Relaxed crystal structures

Co3Ga3Ge (R-3m), relaxed in OFR2:
{"group": "R-3m", "cell": {"a": 7.938, "c": 4.936}, "sites": [["Co", "9d", 0.5, 0, 0.5], ["Ga", "9e", 0.5, 0, 0], ["Ge", "3a", 0, 0, 0]]}
